Relaxed structures from a DFT study of SiH2CH3 adsorbed on Ni/Si-terminated NiSi(111)

They can include metastable forms and reference structures, such as a clean host or a free molecule. Learned potentials proposed many of the starting structures, and made any amorphous part.

A slab (CH5Ni42Si49), relaxed in rev-vdW-DF2 with the first 51 atoms held:
97
Lattice="12.2077 0 0 -3.6401 9.4845 0 0 0 25" pbc="T T F"
Si 10.925 0.632 6
Si 5.643 3.794 6
Si 0.36 6.955 6
Ni 10.224 2.833 6.214
Ni 4.942 5.995 6.214
Ni -0.341 9.156 6.214
Si 5.426 0.475 6.349
Si 0.144 3.637 6.349
Si 7.069 6.798 6.349
Si 1.746 1.488 6.425
Si 8.671 4.65 6.425
Si 3.389 7.811 6.425
Ni 3.874 2.291 6.56
Ni -1.409 5.453 6.56
Ni 5.516 8.614 6.56
Si 8.455 1.331 6.774
Si 3.172 4.492 6.774
Si -2.11 7.654 6.774
Ni 6.365 2.25 7.511
Ni 1.083 5.412 7.511
Ni 8.008 8.573 7.511
Ni -0.119 1.743 7.78
Ni 6.806 4.905 7.78
Ni 1.523 8.066 7.78
Si 9.998 2.662 8.517
Si 4.716 5.824 8.517
Si -0.567 8.985 8.517
Ni 2.372 1.702 8.731
Ni 9.297 4.863 8.731
Ni 4.015 8.025 8.731
Si 6.102 0.357 8.942
Si 4.499 2.505 8.866
Si 0.82 3.518 8.942
Si -0.783 5.667 8.866
Si 7.745 6.68 8.942
Si 6.142 8.828 8.866
Ni 8.229 1.16 9.077
Ni 2.947 4.321 9.077
Ni -2.336 7.483 9.077
Si 0.603 0.2 9.291
Si 7.528 3.361 9.291
Si 2.246 6.522 9.291
Ni 10.721 1.119 10.028
Ni 5.438 4.28 10.028
Ni 0.156 7.441 10.028
Ni 4.236 0.612 10.296
Ni -1.046 3.773 10.296
Ni 5.879 6.934 10.296
Si 2.147 1.531 11.033
Si 9.072 4.692 11.033
Si 3.789 7.854 11.033
Ni 6.726 0.554 11.227
Ni 1.44 3.723 11.222
Ni 8.349 6.876 11.241
Si 8.867 1.362 11.405
Si 3.575 4.528 11.403
Si -1.713 7.668 11.415
Si 5.164 2.368 11.466
Ni 7.306 3.152 11.548
Si -0.119 5.531 11.501
Si 6.807 8.705 11.457
Ni 0.377 0.01 11.578
Ni 2.024 6.335 11.582
Si -0.316 2.232 11.794
Si 1.317 8.548 11.8
Si 6.591 5.373 11.857
Ni 9.77 3.155 12.536
Ni -0.801 9.465 12.542
Ni 4.476 6.312 12.607
Ni 3.274 2.607 12.838
Ni 4.907 8.992 12.826
Ni -2.018 5.794 12.868
Si 6.535 0.299 13.629
Si 1.266 3.481 13.623
Si 8.156 6.672 13.607
Ni 5.718 2.525 13.682
Ni 0.429 5.71 13.727
Ni 7.361 8.899 13.677
Si 0.934 0.073 13.94
Si 7.85 3.216 13.899
Si 9.499 1.276 14.029
Ni -0.499 1.893 13.99
Si 4.178 4.38 13.956
Si 2.555 6.421 13.96
Si -1.089 7.584 14.037
Ni 1.117 8.216 13.995
Ni 6.402 5.07 14.142
Si 4.178 0.931 14.248
Si -1.097 4.093 14.247
Si 5.748 7.404 14.24
H 6.39 4.907 15.832
Si 5.904 6.358 16.29
H 8.204 7.102 16.853
H 4.626 6.057 17.003
C 7.27 6.975 17.421
H 6.997 7.951 17.847
H 7.45 6.268 18.243

A slab (CH5Ni42Si49), relaxed in rev-vdW-DF2 with the first 51 atoms held:
97
Lattice="12.2077 0 0 -3.6401 9.4845 0 0 0 25" pbc="T T F"
Si 10.925 0.632 6
Si 5.643 3.794 6
Si 0.36 6.955 6
Ni 10.224 2.833 6.214
Ni 4.942 5.995 6.214
Ni -0.341 9.156 6.214
Si 5.426 0.475 6.349
Si 0.144 3.637 6.349
Si 7.069 6.798 6.349
Si 1.746 1.488 6.425
Si 8.671 4.65 6.425
Si 3.389 7.811 6.425
Ni 3.874 2.291 6.56
Ni -1.409 5.453 6.56
Ni 5.516 8.614 6.56
Si 8.455 1.331 6.774
Si 3.172 4.492 6.774
Si -2.11 7.654 6.774
Ni 6.365 2.25 7.511
Ni 1.083 5.412 7.511
Ni 8.008 8.573 7.511
Ni -0.119 1.743 7.78
Ni 6.806 4.905 7.78
Ni 1.523 8.066 7.78
Si 9.998 2.662 8.517
Si 4.716 5.824 8.517
Si -0.567 8.985 8.517
Ni 2.372 1.702 8.731
Ni 9.297 4.863 8.731
Ni 4.015 8.025 8.731
Si 6.102 0.357 8.942
Si 4.499 2.505 8.866
Si 0.82 3.518 8.942
Si -0.783 5.667 8.866
Si 7.745 6.68 8.942
Si 6.142 8.828 8.866
Ni 8.229 1.16 9.077
Ni 2.947 4.321 9.077
Ni -2.336 7.483 9.077
Si 0.603 0.2 9.291
Si 7.528 3.361 9.291
Si 2.246 6.522 9.291
Ni 10.721 1.119 10.028
Ni 5.438 4.28 10.028
Ni 0.156 7.441 10.028
Ni 4.236 0.612 10.296
Ni -1.046 3.773 10.296
Ni 5.879 6.934 10.296
Si 2.147 1.531 11.033
Si 9.072 4.692 11.033
Si 3.789 7.854 11.033
Ni 1.44 3.716 11.228
Ni 8.365 6.882 11.227
Ni 6.709 0.562 11.253
Si 8.855 1.34 11.417
Si 3.574 4.515 11.408
Si -1.704 7.673 11.424
Si 5.167 2.377 11.468
Si -0.114 5.529 11.484
Si 6.809 8.691 11.501
Ni 0.384 0.008 11.578
Ni 7.303 3.168 11.578
Ni 2.02 6.334 11.577
Si -0.324 2.224 11.799
Si 6.611 5.389 11.792
Si 1.32 8.544 11.77
Ni 9.762 3.136 12.544
Ni 4.489 6.303 12.54
Ni -0.803 9.463 12.589
Ni 3.283 2.625 12.83
Ni -2 5.769 12.853
Ni 4.911 8.944 12.868
Si 1.271 3.436 13.628
Si 8.201 6.623 13.633
Si 6.504 0.296 13.652
Ni 5.713 2.53 13.688
Ni 0.449 5.672 13.708
Ni 7.365 8.856 13.725
Si 0.931 0.08 13.946
Si 7.847 3.197 13.936
Si 2.584 6.35 13.938
Ni 1.147 8.162 13.94
Si 9.486 1.242 14.033
Ni -0.518 1.873 13.994
Si 4.225 4.395 14.008
Ni 6.432 5.031 13.984
Si -1.064 7.544 14.01
Si -1.085 4.075 14.236
Si 5.841 7.236 14.238
Si 4.136 0.951 14.29
Si 3.652 0.968 16.604
H 2.042 2.874 16.668
H -0.981 9.368 16.897
H 3.709 3.44 16.968
C 2.989 2.635 17.176
H 4.926 0.635 17.315
H 2.802 2.612 18.261

A slab (CH5Ni42Si49), relaxed in rev-vdW-DF2 with the first 51 atoms held:
97
Lattice="12.2077 0 0 -3.6401 9.4845 0 0 0 25" pbc="T T F"
Si 10.925 0.632 6
Si 5.643 3.794 6
Si 0.36 6.955 6
Ni 10.224 2.833 6.214
Ni 4.942 5.995 6.214
Ni -0.341 9.156 6.214
Si 5.426 0.475 6.349
Si 0.144 3.637 6.349
Si 7.069 6.798 6.349
Si 1.746 1.488 6.425
Si 8.671 4.65 6.425
Si 3.389 7.811 6.425
Ni 3.874 2.291 6.56
Ni -1.409 5.453 6.56
Ni 5.516 8.614 6.56
Si 8.455 1.331 6.774
Si 3.172 4.492 6.774
Si -2.11 7.654 6.774
Ni 6.365 2.25 7.511
Ni 1.083 5.412 7.511
Ni 8.008 8.573 7.511
Ni -0.119 1.743 7.78
Ni 6.806 4.905 7.78
Ni 1.523 8.066 7.78
Si 9.998 2.662 8.517
Si 4.716 5.824 8.517
Si -0.567 8.985 8.517
Ni 2.372 1.702 8.731
Ni 9.297 4.863 8.731
Ni 4.015 8.025 8.731
Si 6.102 0.357 8.942
Si 4.499 2.505 8.866
Si 0.82 3.518 8.942
Si -0.783 5.667 8.866
Si 7.745 6.68 8.942
Si 6.142 8.828 8.866
Ni 8.229 1.16 9.077
Ni 2.947 4.321 9.077
Ni -2.336 7.483 9.077
Si 0.603 0.2 9.291
Si 7.528 3.361 9.291
Si 2.246 6.522 9.291
Ni 10.721 1.119 10.028
Ni 5.438 4.28 10.028
Ni 0.156 7.441 10.028
Ni 4.236 0.612 10.296
Ni -1.046 3.773 10.296
Ni 5.879 6.934 10.296
Si 2.147 1.531 11.033
Si 9.072 4.692 11.033
Si 3.789 7.854 11.033
Ni 6.722 0.554 11.228
Ni 1.44 3.721 11.227
Ni 8.352 6.885 11.252
Si 8.857 1.353 11.408
Si 3.579 4.511 11.424
Si -1.71 7.663 11.417
Si 5.169 2.367 11.484
Si -0.115 5.529 11.501
Si 6.809 8.7 11.468
Ni 0.378 0.006 11.578
Ni 7.303 3.173 11.577
Ni 2.026 6.331 11.578
Si -0.314 2.228 11.792
Si 6.603 5.383 11.771
Si 1.319 8.546 11.8
Ni 9.771 3.142 12.54
Ni -0.803 9.459 12.544
Ni 4.479 6.302 12.589
Ni 4.925 8.949 12.83
Ni 3.283 2.607 12.853
Ni -2.014 5.783 12.868
Si 6.553 0.275 13.627
Si 1.276 3.462 13.634
Ni 5.731 2.511 13.708
Ni 0.439 5.695 13.726
Si 8.147 6.619 13.652
Ni 7.356 8.853 13.688
Si 0.922 0.036 13.936
Si 7.866 3.188 13.938
Ni 6.43 5 13.941
Si 2.573 6.403 13.947
Si 9.508 1.235 14.008
Ni -0.493 1.87 13.984
Si 4.219 4.382 14.009
Si -1.079 7.565 14.033
Ni 1.124 8.196 13.994
Si 4.198 0.913 14.236
Si -1.084 4.074 14.238
Si 5.778 7.274 14.288
Si 5.288 7.286 16.601
H 3.606 9.126 16.658
H 8.891 0.277 16.94
H 4.335 6.168 16.896
C 4.565 8.931 17.162
H 6.572 7.001 17.316
H 4.387 8.913 18.248

A slab (CH5Ni42Si49), relaxed in rev-vdW-DF2 with the first 51 atoms held:
97
Lattice="12.2077 0 0 -3.6401 9.4845 0 0 0 25" pbc="T T F"
Si 10.925 0.632 6
Si 5.643 3.794 6
Si 0.36 6.955 6
Ni 10.224 2.833 6.214
Ni 4.942 5.995 6.214
Ni -0.341 9.156 6.214
Si 5.426 0.475 6.349
Si 0.144 3.637 6.349
Si 7.069 6.798 6.349
Si 1.746 1.488 6.425
Si 8.671 4.65 6.425
Si 3.389 7.811 6.425
Ni 3.874 2.291 6.56
Ni -1.409 5.453 6.56
Ni 5.516 8.614 6.56
Si 8.455 1.331 6.774
Si 3.172 4.492 6.774
Si -2.11 7.654 6.774
Ni 6.365 2.25 7.511
Ni 1.083 5.412 7.511
Ni 8.008 8.573 7.511
Ni -0.119 1.743 7.78
Ni 6.806 4.905 7.78
Ni 1.523 8.066 7.78
Si 9.998 2.662 8.517
Si 4.716 5.824 8.517
Si -0.567 8.985 8.517
Ni 2.372 1.702 8.731
Ni 9.297 4.863 8.731
Ni 4.015 8.025 8.731
Si 6.102 0.357 8.942
Si 4.499 2.505 8.866
Si 0.82 3.518 8.942
Si -0.783 5.667 8.866
Si 7.745 6.68 8.942
Si 6.142 8.828 8.866
Ni 8.229 1.16 9.077
Ni 2.947 4.321 9.077
Ni -2.336 7.483 9.077
Si 0.603 0.2 9.291
Si 7.528 3.361 9.291
Si 2.246 6.522 9.291
Ni 10.721 1.119 10.028
Ni 5.438 4.28 10.028
Ni 0.156 7.441 10.028
Ni 4.236 0.612 10.296
Ni -1.046 3.773 10.296
Ni 5.879 6.934 10.296
Si 2.147 1.531 11.033
Si 9.072 4.692 11.033
Si 3.789 7.854 11.033
Ni 6.705 0.553 11.244
Ni 1.443 3.714 11.228
Ni 8.365 6.885 11.222
Si 8.852 1.345 11.415
Si 3.584 4.522 11.405
Si -1.708 7.69 11.401
Si 5.164 2.381 11.459
Si -0.118 5.529 11.466
Ni 2.023 6.312 11.548
Si 6.804 8.693 11.501
Ni 0.38 0.012 11.58
Ni 7.302 3.171 11.578
Si -0.327 2.225 11.8
Si 6.609 5.393 11.794
Si 1.309 8.534 11.86
Ni 9.764 3.143 12.542
Ni 4.488 6.316 12.535
Ni -0.806 9.474 12.607
Ni 3.264 2.668 12.829
Ni -2.008 5.768 12.836
Ni 4.905 8.955 12.868
Si 6.514 0.35 13.614
Si 1.251 3.461 13.63
Si 8.192 6.643 13.622
Ni 5.717 2.575 13.678
Ni 0.436 5.687 13.683
Ni 7.353 8.872 13.727
Si 0.91 0.106 13.946
Si 7.858 3.233 13.939
Si 2.568 6.378 13.897
Si -1.101 7.539 13.949
Si 9.474 1.261 14.036
Ni -0.529 1.896 13.996
Si 4.218 4.438 14.03
Ni 6.427 5.054 13.989
Ni 1.119 8.232 14.147
Si 4.103 1.08 14.246
Si -1.107 4.095 14.249
Si 5.828 7.254 14.247
H 1.164 8.088 15.839
Si 4.268 0.036 16.302
H -1.679 8.732 16.846
H 5.447 0.539 17.07
C -0.855 9.194 17.407
H 2.42 0.655 17.833
H -0.572 8.525 18.233

A slab (CH5Ni42Si49), relaxed in rev-vdW-DF2 with the first 51 atoms held:
97
Lattice="12.2077 0 0 -3.6401 9.4845 0 0 0 25" pbc="T T F"
Si 10.925 0.632 6
Si 5.643 3.794 6
Si 0.36 6.955 6
Ni 10.224 2.833 6.214
Ni 4.942 5.995 6.214
Ni -0.341 9.156 6.214
Si 5.426 0.475 6.349
Si 0.144 3.637 6.349
Si 7.069 6.798 6.349
Si 1.746 1.488 6.425
Si 8.671 4.65 6.425
Si 3.389 7.811 6.425
Ni 3.874 2.291 6.56
Ni -1.409 5.453 6.56
Ni 5.516 8.614 6.56
Si 8.455 1.331 6.774
Si 3.172 4.492 6.774
Si -2.11 7.654 6.774
Ni 6.365 2.25 7.511
Ni 1.083 5.412 7.511
Ni 8.008 8.573 7.511
Ni -0.119 1.743 7.78
Ni 6.806 4.905 7.78
Ni 1.523 8.066 7.78
Si 9.998 2.662 8.517
Si 4.716 5.824 8.517
Si -0.567 8.985 8.517
Ni 2.372 1.702 8.731
Ni 9.297 4.863 8.731
Ni 4.015 8.025 8.731
Si 6.102 0.357 8.942
Si 4.499 2.505 8.866
Si 0.82 3.518 8.942
Si -0.783 5.667 8.866
Si 7.745 6.68 8.942
Si 6.142 8.828 8.866
Ni 8.229 1.16 9.077
Ni 2.947 4.321 9.077
Ni -2.336 7.483 9.077
Si 0.603 0.2 9.291
Si 7.528 3.361 9.291
Si 2.246 6.522 9.291
Ni 10.721 1.119 10.028
Ni 5.438 4.28 10.028
Ni 0.156 7.441 10.028
Ni 4.236 0.612 10.296
Ni -1.046 3.773 10.296
Ni 5.879 6.934 10.296
Si 2.147 1.531 11.033
Si 9.072 4.692 11.033
Si 3.789 7.854 11.033
Ni 6.723 0.559 11.227
Ni 8.363 6.878 11.231
Ni 1.426 3.723 11.253
Si 8.862 1.351 11.424
Si 3.572 4.501 11.418
Si -1.708 7.676 11.409
Si 5.165 2.367 11.501
Si -0.115 5.538 11.466
Si 6.811 8.691 11.483
Ni 0.378 0.011 11.576
Ni 7.308 3.169 11.576
Ni 2.021 6.329 11.576
Si -0.323 2.22 11.771
Si 6.601 5.385 11.8
Si 1.327 8.551 11.793
Ni 4.479 6.298 12.545
Ni -0.796 9.463 12.543
Ni 9.762 3.142 12.592
Ni -1.999 5.785 12.823
Ni 3.267 2.622 12.869
Ni 4.925 8.931 12.853
Si 6.557 0.3 13.633
Si 8.201 6.594 13.637
Ni 5.721 2.533 13.726
Si 1.218 3.459 13.652
Ni 0.429 5.693 13.683
Ni 7.376 8.834 13.706
Si 0.942 0.032 13.937
Ni -0.498 1.842 13.945
Si 7.853 3.247 13.935
Si 2.562 6.359 13.935
Si 9.503 1.221 14.005
Si 4.202 4.405 14.033
Ni 6.405 5.037 13.996
Si -1.062 7.551 14.017
Ni 1.145 8.193 13.984
Si 4.197 0.913 14.239
Si 5.842 7.238 14.232
Si -1.15 4.113 14.296
Si -1.558 4.348 16.614
H -2.091 5.741 16.789
H 8.466 3.19 16.994
H 9.831 2.068 17.232
H -0.215 4.283 17.272
C 9.483 3.098 17.401
H 9.435 3.273 18.486
